Relaxed structures: GaN/Al0.875Ga0.125N on AlN(0001)

Each layer is strained to the substrate's lattice, and an alloy is one quasirandom cell.

A superlattice of the two layers (Al22Ga26N48), relaxed in r2SCAN:
96
Lattice="6.204 0 0 -3.102 5.3728 0 0 0 30.7602" pbc="T T T"
N 1.551 0.894 0.629
N 4.653 0.895 0.623
N -0.001 3.582 0.627
N 3.103 3.582 0.627
Ga -0.001 1.79 1.312
Ga 3.103 1.791 1.312
Ga -1.551 4.477 1.315
Ga 1.551 4.478 1.312
N 0 1.791 3.264
N 3.102 1.791 3.264
N -1.551 4.477 3.266
N 1.551 4.477 3.264
Ga 1.551 0.895 3.938
Ga 4.653 0.895 3.938
Ga 0 3.581 3.938
Ga 3.102 3.581 3.938
N 1.551 0.895 5.89
N 4.653 0.895 5.89
N 0 3.582 5.89
N 3.102 3.582 5.89
Ga 0 1.791 6.563
Ga 3.102 1.791 6.563
Ga -1.551 4.477 6.563
Ga 1.551 4.477 6.563
N 0 1.791 8.514
N 3.102 1.791 8.514
N -1.551 4.477 8.513
N 1.551 4.477 8.514
Ga 1.551 0.895 9.186
Ga 4.653 0.895 9.186
Ga 0 3.582 9.186
Ga 3.102 3.582 9.186
N 1.551 0.895 11.136
N 4.653 0.895 11.136
N 0 3.582 11.136
N 3.102 3.582 11.136
Ga 0 1.791 11.808
Ga 3.102 1.791 11.808
Ga -1.551 4.477 11.808
Ga 1.551 4.477 11.808
N -0.001 1.791 13.758
N 3.103 1.791 13.758
N -1.551 4.477 13.758
N 1.551 4.477 13.758
Ga 1.551 0.896 14.432
Ga 4.653 0.895 14.433
Ga 0 3.582 14.433
Ga 3.102 3.582 14.433
N 1.551 0.896 16.388
N 4.653 0.895 16.393
N 0.001 3.582 16.392
N 3.101 3.582 16.392
Al 0.001 1.79 16.982
Al 3.101 1.79 16.982
Al -1.551 4.479 16.98
Al 1.551 4.478 16.986
N 0.002 1.79 18.868
N 3.1 1.79 18.868
N -1.551 4.48 18.864
N 1.551 4.478 18.876
Al 1.551 0.894 19.477
Al 4.653 0.899 19.473
Al -0.004 3.581 19.469
Al 3.106 3.581 19.469
N 1.551 0.893 21.37
N 4.653 0.935 21.359
N -0.037 3.564 21.351
N 3.139 3.564 21.351
Al 0.004 1.793 21.975
Al 3.098 1.793 21.975
Al -1.551 4.478 21.984
Ga 1.551 4.474 21.987
N 0.035 1.812 23.864
N 3.067 1.812 23.864
N 1.551 4.439 23.927
N -1.551 4.477 23.885
Al 1.551 0.896 24.494
Ga 4.653 0.905 24.515
Al -0.007 3.579 24.507
Al 3.11 3.579 24.507
N 1.551 0.896 26.39
N -0.003 3.579 26.398
N 3.105 3.579 26.398
N 4.653 0.898 26.459
Al 0.007 1.794 27.017
Al 3.095 1.794 27.017
Al -1.551 4.478 27.006
Al 1.551 4.469 27.011
N 0.004 1.792 28.903
N 3.098 1.792 28.903
N -1.551 4.478 28.895
N 1.551 4.473 28.899
Al 1.551 0.894 29.506
Al 4.653 0.895 29.496
Al 0 3.582 29.502
Al 3.102 3.582 29.502

A superlattice of the two layers (Al21Ga27N48), relaxed in r2SCAN:
96
Lattice="6.204 0 0 -3.102 5.3728 0 0 0 30.7602" pbc="T T T"
N 0 1.791 0.619
N 3.102 1.791 0.619
N -1.551 4.477 0.621
N 1.551 4.477 0.682
Ga 1.551 0.896 1.308
Ga 4.653 0.905 1.321
Ga -0.008 3.577 1.321
Ga 3.11 3.577 1.321
N 1.551 0.895 3.261
N 4.653 0.899 3.269
N -0.003 3.58 3.269
N 3.105 3.58 3.269
Ga 0.001 1.79 3.942
Ga 3.101 1.79 3.942
Ga -1.551 4.479 3.942
Ga 1.551 4.477 3.935
N 0.001 1.791 5.892
N 3.101 1.791 5.892
N -1.551 4.478 5.892
N 1.551 4.477 5.887
Ga 1.551 0.895 6.565
Ga 4.653 0.895 6.562
Ga 0 3.582 6.562
Ga 3.101 3.582 6.562
N 1.551 0.895 8.514
N 4.653 0.895 8.512
N 0 3.582 8.512
N 3.102 3.582 8.512
Ga 0 1.791 9.184
Ga 3.102 1.791 9.184
Ga -1.551 4.477 9.185
Ga 1.551 4.477 9.185
N 0 1.791 11.133
N 3.102 1.791 11.133
N -1.551 4.477 11.133
N 1.551 4.477 11.133
Ga 1.551 0.896 11.803
Ga 4.653 0.895 11.805
Ga 0 3.582 11.805
Ga 3.102 3.582 11.805
N 1.551 0.896 13.75
N 4.653 0.895 13.754
N 0.001 3.582 13.754
N 3.101 3.582 13.754
Ga 0.001 1.79 14.426
Ga 3.101 1.79 14.426
Ga -1.551 4.479 14.425
Ga 1.551 4.478 14.43
N 0.002 1.79 16.382
N 3.1 1.79 16.382
N -1.551 4.48 16.378
N 1.551 4.478 16.39
Al 1.551 0.894 16.978
Al 4.653 0.899 16.973
Al -0.004 3.581 16.969
Al 3.106 3.581 16.969
N -0.037 3.564 18.85
N 3.139 3.564 18.85
N 1.551 0.893 18.87
N 4.653 0.935 18.858
Al 0.003 1.793 19.473
Al 3.099 1.793 19.473
Al -1.551 4.478 19.482
Ga 1.551 4.474 19.485
N 0.034 1.812 21.359
N 3.068 1.812 21.359
N 1.551 4.439 21.422
N -1.551 4.477 21.38
Al 1.551 0.896 21.986
Ga 4.653 0.905 22.009
Al -0.007 3.579 22.001
Al 3.11 3.579 22.001
N 1.551 0.896 23.878
N -0.002 3.579 23.89
N 3.104 3.579 23.89
N 4.653 0.898 23.95
Al 0.008 1.793 24.505
Al 3.094 1.793 24.505
Al -1.551 4.479 24.493
Al 1.551 4.469 24.503
N 0.006 1.791 26.387
N 3.096 1.791 26.387
N -1.551 4.48 26.379
N 1.551 4.474 26.391
Al 1.551 0.894 26.998
Al 4.653 0.898 26.982
Al -0.003 3.581 26.988
Al 3.105 3.581 26.988
N 1.551 0.894 28.89
N 4.653 0.934 28.866
N -0.035 3.563 28.87
N 3.137 3.563 28.87
Al 0 1.79 29.49
Al 3.102 1.79 29.49
Al -1.551 4.478 29.493
Ga 1.551 4.478 29.506
